Relaxed structures from a DFT study of these cases:
- a C dangling bond (backed by three Si) with added SH near the interface of SiO2 on the polar faces of 4H-SiC
- a C dangling bond (backed by three Si) near the interface of SiO2 on the polar faces of 4H-SiC

They can include metastable forms and reference structures, such as a clean host or a free molecule. Learned potentials proposed many of the starting structures, and made any amorphous part.

A periodic cell (C91H8O63SSi120), relaxed in HSE06:
283
Lattice="11.0972 0 0 -0.4268 11.089 0 -0.8096 0.6209 25.9901" pbc="T T T"
C 4.049 4.624 0.515
C 4.933 1.627 0.648
C 3.146 7.596 0.647
C 6.144 6.852 0.718
C 8.258 9.021 0.714
C 2.31 10.548 0.748
C 10.845 0.108 0.756
C 7.944 1.045 0.767
C 1.893 2.39 0.814
C 10.007 3.033 0.791
C 7.019 3.881 0.807
C 0.935 5.306 0.763
C 9.154 6.06 0.822
C 0.169 8.277 0.816
C 5.29 9.802 0.78
Si 2.737 5.834 1.195
Si 3.639 2.896 1.262
Si 5.724 5.121 1.312
Si 4.86 8.072 1.337
Si 1.883 8.807 1.349
Si 7.018 10.319 1.28
Si 1.45 0.647 1.381
Si 6.583 2.17 1.386
Si 0.585 3.567 1.419
Si 8.725 4.307 1.407
Si 7.834 7.318 1.375
Si 9.969 9.495 1.38
Si 4.025 11.036 1.358
Si 9.626 1.352 1.508
Si -0.253 6.584 1.466
C 2.738 5.832 3.14
C 3.625 2.893 3.187
C 5.717 5.107 3.212
C 4.864 8.066 3.222
C 1.894 8.799 3.237
C 7.021 10.307 3.199
C 4.026 11.029 3.241
C 1.464 0.663 3.263
C 9.597 1.381 3.342
C 6.582 2.148 3.264
C 0.609 3.609 3.285
C 8.728 4.349 3.277
C -0.245 6.571 3.311
C 7.861 7.317 3.251
C 9.989 9.519 3.263
Si 2.337 4.117 3.836
Si 4.438 6.336 3.833
Si 6.577 8.569 3.844
Si 6.16 0.423 3.87
Si 3.181 1.173 3.863
Si 0.204 1.888 3.929
Si 8.291 2.625 3.902
Si 5.305 3.385 3.867
Si 10.432 4.841 3.91
Si 7.427 5.59 3.865
Si 1.484 7.066 3.858
Si 9.566 7.806 3.902
Si 3.596 9.302 3.868
Si 0.609 10.022 3.884
Si 8.715 10.745 3.904
C 2.338 4.12 5.743
C 4.446 6.34 5.735
C 6.58 8.562 5.741
C 6.162 0.412 5.76
C 3.179 1.167 5.764
C 0.196 1.892 5.8
C 8.292 2.627 5.779
C 5.309 3.379 5.761
C 10.436 4.846 5.782
C 7.436 5.592 5.754
C 1.486 7.069 5.751
C 9.576 7.806 5.78
C 3.599 9.3 5.761
C 0.614 10.025 5.777
C 8.716 10.75 5.784
Si 1.477 0.664 6.407
Si 9.574 1.39 6.39
Si 6.58 2.132 6.385
Si 3.608 2.887 6.394
Si 0.635 3.624 6.387
Si 8.721 4.357 6.38
Si 5.723 5.109 6.369
Si 2.756 5.84 6.387
Si -0.223 6.576 6.376
Si 7.856 7.325 6.368
Si 4.876 8.064 6.375
Si 1.901 8.795 6.391
Si 10.004 9.529 6.404
Si 7.008 10.274 6.401
Si 4.03 11.021 6.394
C 5.722 5.111 8.248
C -0.215 6.581 8.249
C 7.857 7.332 8.241
C 1.476 0.668 8.295
C 9.574 1.388 8.26
C 6.578 2.123 8.264
C 3.61 2.883 8.29
C 0.642 3.626 8.262
C 8.727 4.355 8.255
C 2.755 5.84 8.282
C 4.882 8.063 8.268
C 1.903 8.795 8.28
C 10.008 9.534 8.286
C 7.011 10.278 8.29
C 4.031 11.019 8.289
Si 6.988 3.856 8.839
Si 9.159 6.114 8.827
Si 7.872 0.916 8.919
Si 4.88 1.649 8.943
Si 1.907 2.399 8.928
Si 10.037 3.103 8.851
Si 4.03 4.606 8.92
Si 1.049 5.345 8.913
Si 6.16 6.831 8.892
Si 3.185 7.565 8.918
Si 0.195 8.3 8.903
Si 8.293 9.045 8.906
Si 5.305 9.783 8.924
Si 2.329 10.521 8.918
Si -0.667 11.265 8.911
C 10.052 3.092 10.709
C 6.981 3.846 10.686
C 9.161 6.12 10.673
C 7.878 0.922 10.826
C 1.907 2.408 10.831
C 4.037 4.608 10.823
C 1.051 5.341 10.819
C 6.164 6.83 10.785
C 3.192 7.567 10.82
C 0.193 8.294 10.791
C 8.294 9.044 10.797
C 5.308 9.783 10.825
C 2.327 10.523 10.804
C -0.669 11.273 10.8
C 4.879 1.649 10.868
Si 8.731 4.353 11.091
Si 1.472 0.674 11.408
Si 5.771 5.092 11.387
Si -0.259 6.56 11.397
Si 7.881 7.298 11.388
Si 1.896 8.798 11.419
Si 10.013 9.541 11.395
Si 7.019 10.279 11.439
Si 9.587 1.425 11.455
Si 6.605 2.163 11.451
Si 3.601 2.9 11.5
Si 0.603 3.62 11.457
Si 2.764 5.843 11.451
Si 4.9 8.06 11.463
Si 4.021 10.997 11.48
C 8.74 4.337 12.813
C 1.478 0.676 13.264
C 5.819 5.08 13.265
C -0.284 6.53 13.296
C 7.902 7.267 13.281
C 1.88 8.795 13.293
C 10.018 9.556 13.263
C 7.021 10.279 13.325
C 9.585 1.452 13.429
C 6.622 2.177 13.381
C 0.565 3.625 13.407
C 2.787 5.859 13.352
C 4.921 8.055 13.402
C 4.022 10.979 13.401
C 3.584 2.92 13.459
Si 10.194 4.791 13.842
Si 7.64 5.435 13.788
Si 9.597 7.813 13.844
Si 8.357 2.88 13.872
Si 4.558 6.298 13.916
Si 1.423 7.07 13.892
Si 0.619 10.045 13.883
Si 8.731 10.774 13.925
Si 6.172 0.428 13.964
Si 3.163 1.146 13.96
Si 0.228 1.872 13.99
Si 5.35 3.414 13.957
Si 2.25 4.196 14.033
Si 6.666 8.525 13.958
Si 3.559 9.215 14.031
C 8.721 4.406 15.129
H 1.264 7.139 15.339
O 4.8 6.165 15.543
O 9.541 7.944 15.473
O 0.673 10.213 15.527
O 6.069 0.439 15.579
O 2.957 1.024 15.59
O 0.436 1.657 15.649
O 5.516 3.632 15.586
O 2.002 4.49 15.646
O 6.996 8.563 15.587
O 3.336 8.944 15.649
O 8.738 10.514 15.554
Si 8.491 9.005 16.121
Si 1.534 0.541 16.218
H 8.703 4.447 16.214
Si 5.193 4.919 16.512
Si 6.233 0.752 17.14
H 10.419 1.786 17.058
Si 2.41 5.146 17.076
O 2.455 6.76 17.079
Si 3.091 8.253 17.11
O 7.465 1.777 17.309
O 3.886 4.581 17.397
O 6.279 5.284 17.643
O 4.903 1.469 17.738
O 8.756 8.959 17.687
O 4.545 8.197 17.797
O 1.231 11.49 17.819
O 10.038 1.569 17.918
O 6.077 10.414 17.866
O 2.099 9.102 18.064
O 1.508 4.594 18.296
Si 8.626 2.166 18.361
O 8.722 3.789 18.487
Si 5.585 9.08 18.646
O 8.954 6.493 18.689
Si 8.398 7.998 18.93
Si 1.498 10.322 18.939
O 6.789 8.082 19.046
Si 4.569 2.225 19.134
Si 5.89 5.046 19.239
O 3.009 2.617 19.255
O 5.497 3.494 19.404
Si 8.706 5.084 19.46
Si 1.904 3.723 19.616
H 4.843 5.944 19.714
O 0.098 10.003 19.665
O 8.211 1.463 19.756
O 4.876 9.568 19.998
O 7.237 5.237 20.118
O 0.556 3.014 20.158
O 2.531 10.672 20.159
O 4.975 1.176 20.281
O 9.063 8.6 20.258
O 9.81 4.867 20.611
Si 4.076 10.781 20.678
O 2.456 4.693 20.821
Si -0.985 9.686 20.818
Si 8.715 1.172 21.256
Si -0.488 3.613 21.251
O 9.292 10.991 21.299
O 9.574 2.478 21.701
O 1.024 6.702 21.736
Si 1.686 5.274 22.125
O -0.247 9.005 22.09
O 7.393 0.921 22.166
O 4.544 10.707 22.229
O 0.449 4.236 22.439
Si 0.156 7.606 22.761
Si 5.677 11.548 23.049
O 9.904 6.785 23.197
O 2.585 5.524 23.445
O 5.348 1.643 23.806
O 8.83 4.449 24.132
O 1.105 7.809 24.059
O 4.115 3.672 24.21
O 2.839 1.353 24.295
O 9.535 1.913 24.255
O 5.083 5.953 24.348
O 3.895 8.111 24.296
O 6.62 8.258 24.284
O 2.288 9.989 24.318
O 6.212 10.684 24.294
O 0.001 11.287 24.324
O 8.747 10.28 24.372
Si 9.478 5.919 24.485
Si 3.668 5.138 24.602
Si 4.154 2.176 24.735
Si 5.298 7.482 24.841
Si 2.393 8.465 24.782
Si 7.308 9.652 24.846
Si 1.51 11.255 24.886
Si 9.612 11.595 24.876
S 1.047 3.193 24.996
H 0.479 4.406 24.958
Si 8.752 3.092 25.057
O -0.219 5.88 25.341
O 7.365 2.193 25.4
O 8.395 6.74 25.366
H 6.233 4.483 25.704
H -0.665 8.845 25.713
H 4.453 10.428 25.676

A periodic cell (C91H8O63SSi120, charge +2), relaxed in HSE06:
283
Lattice="11.0972 0 0 -0.4268 11.089 0 -0.8096 0.6209 25.9901" pbc="T T T"
C 4.062 4.637 0.487
C 4.929 1.627 0.649
C 3.158 7.619 0.629
C 1.921 2.43 0.68
C 0.972 5.245 0.701
C 6.151 6.856 0.703
C 8.264 9.019 0.703
C 2.308 10.576 0.745
C 10.829 0.095 0.761
C 7.934 1.024 0.753
C 9.988 3.017 0.794
C 7.019 3.874 0.785
C 9.182 6.043 0.8
C 0.181 8.267 0.802
C 5.289 9.807 0.774
Si 2.764 5.854 1.192
Si 3.691 2.929 1.276
Si 5.738 5.132 1.306
Si 4.87 8.078 1.341
Si 7.014 10.305 1.287
Si 1.411 0.618 1.388
Si 6.586 2.165 1.384
Si 8.708 4.31 1.412
Si 7.842 7.315 1.357
Si 1.887 8.81 1.357
Si 9.962 9.473 1.394
Si 4.032 11.038 1.373
Si 9.6 1.332 1.524
Si 0.5 3.594 1.47
Si -0.256 6.582 1.458
C 2.744 5.833 3.122
C 1.46 0.677 3.241
C 3.616 2.895 3.166
C 5.721 5.103 3.195
C 7.874 7.306 3.23
C 4.871 8.063 3.215
C 1.899 8.801 3.229
C 7.024 10.3 3.193
C 4.027 11.028 3.239
C 9.59 1.372 3.342
C 6.584 2.142 3.251
C 0.612 3.588 3.283
C 8.728 4.345 3.268
C -0.22 6.552 3.287
C 9.994 9.509 3.258
Si 2.345 4.123 3.841
Si 4.446 6.335 3.836
Si 6.584 8.56 3.847
Si 6.164 0.416 3.878
Si 3.185 1.169 3.866
Si 0.191 1.872 3.949
Si 8.286 2.62 3.912
Si 5.311 3.383 3.866
Si 10.423 4.84 3.92
Si 7.428 5.588 3.87
Si 1.497 7.067 3.864
Si 9.572 7.795 3.902
Si 3.604 9.298 3.876
Si 0.611 10.014 3.888
Si 8.712 10.732 3.916
C 5.308 3.372 5.747
C 2.339 4.117 5.731
C 7.438 5.585 5.746
C 4.449 6.334 5.725
C 1.491 7.065 5.743
C 6.587 8.554 5.733
C 6.165 0.406 5.755
C 3.179 1.165 5.753
C 0.196 1.885 5.8
C 8.293 2.621 5.775
C 10.439 4.838 5.775
C 9.583 7.796 5.768
C 3.605 9.295 5.756
C 0.619 10.025 5.766
C 8.719 10.742 5.781
Si 1.481 0.659 6.417
Si 9.572 1.382 6.402
Si 6.58 2.126 6.391
Si 3.61 2.883 6.399
Si 0.638 3.618 6.396
Si 8.721 4.35 6.388
Si 5.725 5.103 6.373
Si 2.761 5.837 6.394
Si -0.216 6.571 6.384
Si 7.86 7.318 6.373
Si 4.882 8.058 6.38
Si 1.907 8.791 6.397
Si 10.008 9.522 6.409
Si 7.01 10.266 6.408
Si 4.033 11.016 6.401
C 8.731 4.349 8.249
C 5.725 5.105 8.242
C -0.211 6.574 8.245
C 7.862 7.325 8.235
C 1.479 0.662 8.291
C 9.576 1.381 8.259
C 6.579 2.118 8.26
C 3.612 2.877 8.283
C 0.645 3.62 8.258
C 2.758 5.834 8.277
C 4.886 8.056 8.262
C 1.906 8.79 8.275
C 10.012 9.527 8.279
C 7.013 10.271 8.286
C 4.033 11.014 8.284
Si 6.99 3.849 8.842
Si 9.163 6.108 8.831
Si 7.873 0.909 8.926
Si 4.882 1.643 8.949
Si 1.91 2.393 8.934
Si 10.04 3.097 8.857
Si 4.034 4.6 8.925
Si 1.053 5.338 8.92
Si 6.164 6.824 8.896
Si 3.189 7.559 8.922
Si 0.199 8.293 8.908
Si 8.297 9.038 8.91
Si 5.308 9.776 8.929
Si 2.332 10.515 8.923
Si -0.664 11.258 8.917
C 10.055 3.085 10.708
C 6.985 3.84 10.683
C 9.165 6.114 10.67
C 7.88 0.915 10.824
C 1.91 2.402 10.828
C 4.04 4.601 10.819
C 1.054 5.334 10.817
C 6.168 6.823 10.782
C 3.195 7.561 10.817
C 0.196 8.287 10.788
C 8.298 9.037 10.794
C 5.311 9.777 10.823
C 2.33 10.516 10.802
C -0.666 11.267 10.797
C 4.882 1.642 10.865
Si 8.734 4.347 11.095
Si 1.474 0.667 11.412
Si 5.774 5.085 11.392
Si -0.255 6.553 11.401
Si 7.884 7.291 11.392
Si 1.899 8.791 11.422
Si 10.016 9.534 11.399
Si 7.022 10.272 11.443
Si 9.589 1.418 11.46
Si 6.608 2.157 11.455
Si 3.604 2.893 11.504
Si 0.605 3.613 11.462
Si 2.767 5.837 11.455
Si 4.904 8.053 11.469
Si 4.024 10.991 11.485
C 8.744 4.329 12.815
C 1.48 0.669 13.264
C 5.822 5.073 13.265
C -0.281 6.523 13.295
C 7.905 7.26 13.281
C 1.883 8.787 13.291
C 10.021 9.549 13.262
C 7.025 10.271 13.325
C 9.587 1.445 13.426
C 6.625 2.17 13.379
C 0.568 3.617 13.406
C 2.79 5.851 13.351
C 4.924 8.047 13.402
C 4.024 10.972 13.401
C 3.587 2.913 13.456
Si 10.198 4.784 13.845
Si 7.643 5.428 13.791
Si 9.601 7.805 13.846
Si 8.36 2.873 13.874
Si 4.561 6.29 13.919
Si 1.426 7.062 13.893
Si 0.622 10.037 13.884
Si 8.734 10.767 13.927
Si 6.176 0.422 13.964
Si 3.166 1.139 13.962
Si 0.229 1.864 13.993
Si 5.353 3.407 13.959
Si 2.253 4.188 14.033
Si 6.67 8.518 13.962
Si 3.56 9.207 14.033
C 8.724 4.399 15.13
H 1.267 7.131 15.341
O 4.801 6.154 15.546
O 9.546 7.937 15.474
O 0.677 10.204 15.526
O 6.078 0.436 15.579
O 2.958 1.021 15.59
O 5.516 3.621 15.587
O 2.007 4.477 15.645
O 7.001 8.556 15.589
O 3.333 8.934 15.648
O 8.743 10.509 15.555
O 0.432 1.647 15.651
Si 8.497 8.999 16.122
Si 1.535 0.534 16.215
H 8.707 4.441 16.215
Si 5.194 4.908 16.514
Si 6.241 0.74 17.14
H 10.42 1.746 17.086
Si 2.412 5.135 17.073
O 2.448 6.747 17.082
Si 3.085 8.24 17.107
O 7.47 1.768 17.324
O 3.888 4.572 17.404
O 6.283 5.267 17.647
O 4.911 1.454 17.744
O 8.765 8.952 17.69
O 4.541 8.183 17.792
O 1.227 11.484 17.817
O 6.086 10.4 17.863
O 10.042 1.547 17.952
O 2.092 9.088 18.065
O 1.507 4.574 18.295
Si 8.63 2.162 18.37
O 8.742 3.783 18.496
Si 5.59 9.061 18.629
O 8.971 6.487 18.706
Si 8.4 7.99 18.926
Si 1.494 10.314 18.929
O 6.791 8.063 19.039
Si 4.578 2.213 19.134
Si 5.891 5.037 19.24
O 3.012 2.59 19.262
O 5.493 3.486 19.422
Si 8.708 5.078 19.463
Si 1.91 3.7 19.6
H 4.85 5.94 19.721
O 0.096 10.009 19.676
O 8.206 1.488 19.785
O 4.884 9.551 19.987
O 7.24 5.223 20.123
O 0.564 3.003 20.175
O 2.528 10.659 20.154
O 4.981 1.165 20.291
O 9.054 8.596 20.265
O 9.803 4.855 20.636
Si 4.077 10.762 20.647
O 2.465 4.67 20.816
Si -0.998 9.688 20.808
Si -0.485 3.603 21.249
Si 8.711 1.176 21.269
O 9.273 10.982 21.325
O 1.076 6.719 21.726
O 9.598 2.461 21.753
Si 1.704 5.273 22.098
O -0.257 9.01 22.098
O 7.393 0.949 22.218
O 4.538 10.677 22.211
O 0.461 4.237 22.457
Si 0.208 7.626 22.736
Si 5.654 11.517 23.03
O 10.009 6.734 23.212
O 2.601 5.527 23.435
O 5.263 1.556 23.837
O 8.817 4.424 24.125
O 1.132 7.859 24.061
O 4.122 3.684 24.227
O 9.658 1.985 24.332
O 5.117 5.975 24.318
O 3.926 8.151 24.285
O 6.687 8.217 24.304
O 2.34 10.071 24.323
O 6.185 10.64 24.279
O -0.007 11.329 24.336
O 2.675 1.536 24.351
Si 9.566 5.841 24.448
O 8.73 10.31 24.352
H -0.004 2.787 24.531
Si 3.71 5.176 24.564
Si 4.129 2.188 24.746
Si 5.32 7.501 24.827
Si 2.427 8.522 24.763
Si 7.306 9.649 24.836
Si 1.501 11.292 24.892
Si 9.6 11.574 24.894
S 1.095 3.45 25.037
Si 8.702 3.093 25.072
O -0.085 5.585 25.326
O 7.378 2.132 25.368
O 8.603 6.746 25.373
H 6.234 4.483 25.682
H -0.654 8.837 25.699
H 4.461 10.438 25.671

A periodic cell (C91H8O63SSi120), relaxed in HSE06:
283
Lattice="11.0972 0 0 -0.4268 11.089 0 -0.8096 0.6209 25.9901" pbc="T T T"
C 4.051 4.617 0.513
C 3.153 7.589 0.644
C 4.938 1.618 0.651
C 6.15 6.842 0.718
C 8.262 9.01 0.713
C 10.843 0.093 0.762
C 7.952 1.035 0.76
C 1.891 2.376 0.781
C 10.007 3.025 0.808
C 7.024 3.873 0.806
C 0.947 5.302 0.77
C 9.16 6.048 0.821
C 0.174 8.267 0.821
C 5.297 9.795 0.781
C 2.316 10.535 0.76
Si 2.741 5.827 1.201
Si 3.642 2.883 1.252
Si 5.727 5.112 1.308
Si 4.866 8.063 1.336
Si 7.025 10.311 1.278
Si 1.45 0.64 1.368
Si 6.591 2.162 1.381
Si 0.585 3.563 1.418
Si 8.728 4.299 1.413
Si 7.841 7.306 1.374
Si 1.887 8.793 1.354
Si 9.971 9.48 1.385
Si 4.032 11.026 1.364
Si 9.625 1.345 1.513
Si -0.246 6.572 1.472
C 2.743 5.828 3.144
C 3.621 2.887 3.178
C 5.719 5.1 3.21
C 4.868 8.059 3.222
C 1.896 8.792 3.239
C 7.025 10.301 3.198
C 4.029 11.023 3.243
C 1.465 0.662 3.253
C 9.598 1.374 3.346
C 6.586 2.14 3.26
C 0.611 3.607 3.286
C 8.728 4.343 3.283
C -0.245 6.567 3.317
C 7.864 7.311 3.252
C 9.991 9.512 3.266
Si 2.339 4.113 3.836
Si 4.441 6.33 3.834
Si 6.58 8.562 3.844
Si 6.164 0.416 3.87
Si 3.182 1.167 3.858
Si 0.206 1.885 3.927
Si 8.293 2.619 3.904
Si 5.306 3.378 3.861
Si 10.433 4.837 3.913
Si 7.429 5.583 3.866
Si 1.485 7.06 3.861
Si 9.567 7.8 3.906
Si 3.599 9.294 3.869
Si 0.612 10.017 3.881
Si 8.717 10.739 3.906
C 2.34 4.115 5.742
C 4.449 6.335 5.735
C 6.582 8.557 5.741
C 6.164 0.406 5.76
C 3.18 1.162 5.761
C 0.198 1.887 5.799
C 8.293 2.621 5.78
C 5.309 3.372 5.756
C 10.437 4.84 5.785
C 7.437 5.587 5.755
C 1.487 7.064 5.753
C 9.577 7.801 5.783
C 3.602 9.294 5.762
C 0.616 10.022 5.775
C 8.718 10.745 5.785
Si 1.479 0.659 6.406
Si 9.576 1.385 6.39
Si 6.581 2.127 6.384
Si 3.609 2.882 6.392
Si 0.637 3.619 6.387
Si 8.722 4.351 6.381
Si 5.725 5.103 6.368
Si 2.758 5.835 6.388
Si -0.222 6.571 6.378
Si 7.857 7.32 6.369
Si 4.879 8.059 6.375
Si 1.902 8.79 6.391
Si 10.006 9.525 6.404
Si 7.009 10.268 6.401
Si 4.032 11.016 6.393
C 5.724 5.106 8.248
C 7.858 7.327 8.241
C 1.478 0.663 8.294
C 9.576 1.383 8.26
C 6.579 2.119 8.263
C 3.612 2.877 8.288
C 0.643 3.621 8.262
C 8.728 4.35 8.255
C 2.757 5.835 8.283
C -0.214 6.576 8.251
C 4.884 8.058 8.267
C 1.905 8.791 8.28
C 10.01 9.53 8.286
C 7.012 10.273 8.29
C 4.032 11.014 8.288
Si 6.989 3.851 8.838
Si 9.16 6.109 8.827
Si 7.873 0.912 8.918
Si 4.881 1.645 8.942
Si 1.909 2.394 8.927
Si 10.039 3.099 8.851
Si 4.032 4.601 8.919
Si 1.051 5.34 8.913
Si 6.161 6.826 8.891
Si 3.187 7.56 8.917
Si 0.197 8.295 8.904
Si 8.295 9.04 8.905
Si 5.306 9.778 8.923
Si 2.33 10.516 8.917
Si -0.665 11.26 8.911
C 10.053 3.087 10.709
C 6.983 3.842 10.686
C 9.162 6.116 10.673
C 7.879 0.918 10.826
C 1.908 2.404 10.83
C 4.038 4.603 10.822
C 1.052 5.337 10.819
C 6.166 6.826 10.785
C 3.193 7.563 10.819
C 0.195 8.29 10.791
C 8.296 9.04 10.797
C 5.309 9.779 10.825
C 2.328 10.519 10.803
C -0.667 11.269 10.8
C 4.88 1.645 10.867
Si 8.733 4.349 11.09
Si 1.473 0.67 11.408
Si 5.772 5.087 11.387
Si 2.765 5.839 11.45
Si -0.257 6.556 11.397
Si 7.882 7.294 11.387
Si 1.898 8.794 11.419
Si 10.015 9.537 11.395
Si 7.021 10.275 11.438
Si 9.588 1.421 11.454
Si 6.606 2.159 11.451
Si 3.602 2.895 11.499
Si 0.604 3.616 11.456
Si 4.902 8.056 11.463
Si 4.023 10.993 11.48
C 8.742 4.332 12.813
C 1.479 0.672 13.263
C 5.82 5.076 13.264
C -0.283 6.526 13.295
C 7.903 7.263 13.281
C 1.881 8.791 13.292
C 10.019 9.553 13.262
C 7.022 10.275 13.324
C 9.586 1.448 13.428
C 6.623 2.173 13.38
C 0.566 3.621 13.406
C 2.788 5.856 13.35
C 4.922 8.052 13.401
C 4.023 10.976 13.401
C 3.586 2.916 13.457
Si 10.196 4.787 13.841
Si 7.641 5.431 13.788
Si 9.598 7.809 13.843
Si 8.359 2.877 13.871
Si 4.559 6.294 13.914
Si 1.424 7.066 13.891
Si 0.621 10.041 13.883
Si 8.732 10.771 13.924
Si 6.173 0.425 13.963
Si 3.164 1.142 13.96
Si 0.229 1.868 13.99
Si 5.351 3.411 13.957
Si 2.251 4.193 14.029
Si 6.667 8.522 13.957
Si 3.559 9.212 14.031
C 8.722 4.402 15.128
H 1.266 7.136 15.338
O 4.801 6.163 15.542
O 9.542 7.94 15.473
O 0.674 10.209 15.527
O 6.072 0.436 15.579
O 2.958 1.022 15.589
O 0.436 1.653 15.649
O 5.516 3.629 15.586
O 2.005 4.488 15.641
O 6.996 8.559 15.586
O 3.336 8.943 15.649
O 8.739 10.511 15.553
Si 8.491 9.002 16.12
Si 1.535 0.538 16.218
H 8.705 4.444 16.213
Si 5.193 4.917 16.51
Si 6.233 0.75 17.14
H 10.415 1.776 17.062
Si 2.41 5.145 17.071
O 2.454 6.758 17.076
Si 3.089 8.252 17.11
O 7.465 1.775 17.311
O 3.886 4.581 17.396
O 6.279 5.282 17.641
O 4.903 1.467 17.735
O 8.755 8.957 17.686
O 4.542 8.197 17.799
O 1.231 11.488 17.818
O 10.036 1.561 17.923
O 6.077 10.412 17.866
O 2.096 9.1 18.065
O 1.503 4.59 18.285
Si 8.625 2.165 18.364
O 8.724 3.788 18.485
Si 5.584 9.079 18.646
O 8.954 6.492 18.688
Si 8.396 7.997 18.928
Si 1.496 10.321 18.941
O 6.787 8.079 19.045
Si 4.568 2.224 19.13
O 3.007 2.615 19.248
Si 5.89 5.045 19.237
O 5.495 3.493 19.402
Si 8.707 5.082 19.458
Si 1.902 3.723 19.605
H 4.845 5.944 19.713
O 0.095 10.008 19.668
O 8.206 1.468 19.762
O 4.878 9.568 19.999
O 0.554 3.012 20.145
O 7.237 5.233 20.116
O 2.531 10.669 20.16
O 4.972 1.176 20.279
O 9.059 8.601 20.255
O 9.81 4.865 20.609
Si 4.077 10.781 20.677
O 2.457 4.698 20.804
Si -0.99 9.686 20.818
Si -0.484 3.612 21.242
Si 8.712 1.176 21.261
O 9.283 10.989 21.302
O 9.584 2.475 21.704
O 1.016 6.701 21.724
Si 1.692 5.28 22.112
O -0.253 9.006 22.09
O 7.39 0.936 22.177
O 4.546 10.711 22.229
O 0.468 4.225 22.424
Si 0.158 7.605 22.758
Si 5.676 11.548 23.056
O 9.916 6.78 23.206
O 2.611 5.55 23.414
O 5.33 1.627 23.827
O 1.125 7.834 24.037
O 8.857 4.442 24.136
O 4.07 3.664 24.208
O 2.792 1.389 24.321
O 9.578 1.906 24.266
O 3.909 8.104 24.296
O 6.628 8.246 24.281
O 2.324 10 24.328
O 6.221 10.675 24.29
O 0.013 11.302 24.344
H 0.917 2.34 24.372
O 5.089 5.938 24.351
O 8.754 10.264 24.368
Si 9.514 5.91 24.504
Si 3.66 5.143 24.594
Si 4.139 2.174 24.746
Si 5.308 7.468 24.841
Si 2.409 8.465 24.778
Si 7.312 9.639 24.845
Si 1.525 11.242 24.909
Si 9.607 11.573 24.889
S 0.891 3.49 25.035
Si 8.79 3.093 25.065
O 7.401 2.176 25.393
O -0.202 5.956 25.363
O 8.386 6.705 25.366
H 6.246 4.478 25.703
H -0.662 8.826 25.718
H 4.459 10.422 25.677
